Relaxed crystal structures

Zr10RhSb5 (I422), relaxed in r2SCAN:
{"group": "I422", "cell": {"a": 11.167, "c": 5.575}, "sites": [["Zr", "4c", 0, 0.5, 0], ["Zr", "16k", 0.077, 0.2166, 0.7545], ["Rh", "2a", 0, 0, 0], ["Sb", "2b", 0, 0, 0.5], ["Sb", "8j", 0.3369, 0.8369, 0.25]]}

Y5Ni2Sb (I4/mcm), relaxed in PBEsol:
{"group": "I4/mcm", "cell": {"a": 7.557, "c": 13.184}, "sites": [["Y", "4c", 0, 0, 0], ["Y", "16l", 0.1576, 0.6576, 0.137], ["Ni", "8h", 0.3711, 0.8711, 0], ["Sb", "4a", 0, 0, 0.25]]}

Sc6Sb5Te (P4/mmm), relaxed in r2SCAN:
{"group": "P4/mmm", "cell": {"a": 4.16, "c": 17.639}, "sites": [["Te", "1a", 0, 0, 0], ["Sc", "1c", 0.5, 0.5, 0], ["Sc", "2g", 0, 0, 0.1701], ["Sb", "2h", 0.5, 0.5, 0.1656], ["Sb", "2g", 0, 0, 0.3338], ["Sc", "2h", 0.5, 0.5, 0.3339], ["Sc", "1b", 0, 0, 0.5], ["Sb", "1d", 0.5, 0.5, 0.5]]}
